Relaxed crystal structures

K2Ba2Ta3O10 (I4/mmm), relaxed in r2SCAN:
{"group": "I4/mmm", "cell": {"a": 4.029, "c": 29.53}, "sites": [["K", "4e", 0, 0, 0.4339], ["Ba", "4e", 0, 0, 0.2975], ["Ta", "2a", 0, 0, 0], ["Ta", "4e", 0, 0, 0.1345], ["O", "4c", 0, 0.5, 0], ["O", "4e", 0, 0, 0.0686], ["O", "8g", 0, 0.5, 0.1376], ["O", "4e", 0, 0, 0.2044]]}

K2Sr2Ta3O10 (I4/mmm), relaxed in r2SCAN:
{"group": "I4/mmm", "cell": {"a": 4.003, "c": 28.616}, "sites": [["K", "4e", 0, 0, 0.4318], ["Sr", "4e", 0, 0, 0.2963], ["Ta", "2a", 0, 0, 0], ["Ta", "4e", 0, 0, 0.1393], ["O", "4c", 0, 0.5, 0], ["O", "4e", 0, 0, 0.0711], ["O", "8g", 0, 0.5, 0.1429], ["O", "4e", 0, 0, 0.2107]]}

Li2Ba2Ta3O10 (I4/mmm), no spin, relaxed in r2SCAN:
{"group": "I4/mmm", "cell": {"a": 4.026, "c": 26.311}, "sites": [["Ba", "4e", 0, 0, 0.4185], ["Li", "4d", 0, 0.5, 0.25], ["Ta", "2a", 0, 0, 0], ["Ta", "4e", 0, 0, 0.161], ["O", "4c", 0, 0.5, 0], ["O", "4e", 0, 0, 0.0766], ["O", "8g", 0, 0.5, 0.1539], ["O", "4e", 0, 0, 0.2312]]}

Li2Sr2Ta3O10 (I4/mmm), relaxed in r2SCAN:
{"group": "I4/mmm", "cell": {"a": 3.979, "c": 26.195}, "sites": [["Sr", "4e", 0, 0, 0.4185], ["Li", "4d", 0, 0.5, 0.25], ["Ta", "2a", 0, 0, 0], ["Ta", "4e", 0, 0, 0.1577], ["O", "4c", 0, 0.5, 0], ["O", "4e", 0, 0, 0.0756], ["O", "8g", 0, 0.5, 0.1485], ["O", "4e", 0, 0, 0.2289]]}

Na2Ba2Ta3O10 (I4/mmm), relaxed in r2SCAN:
{"group": "I4/mmm", "cell": {"a": 4.057, "c": 27.928}, "sites": [["Ba", "4e", 0, 0, 0.4238], ["Na", "4d", 0, 0.5, 0.25], ["Ta", "2a", 0, 0, 0], ["Ta", "4e", 0, 0, 0.1505], ["O", "4c", 0, 0.5, 0], ["O", "4e", 0, 0, 0.0718], ["O", "8g", 0, 0.5, 0.1437], ["O", "4e", 0, 0, 0.2167]]}

Ba4Ta3O8N2 (I4/mmm), relaxed in r2SCAN:
{"group": "I4/mmm", "cell": {"a": 4.089, "c": 30.566}, "sites": [["Ba", "4e", 0, 0, 0.4311], ["Ba", "4e", 0, 0, 0.2969], ["Ta", "2a", 0, 0, 0], ["Ta", "4e", 0, 0, 0.1415], ["O", "4c", 0, 0.5, 0], ["O", "4e", 0, 0, 0.0645], ["O", "8g", 0, 0.5, 0.1336], ["N", "4e", 0, 0, 0.2024]]}
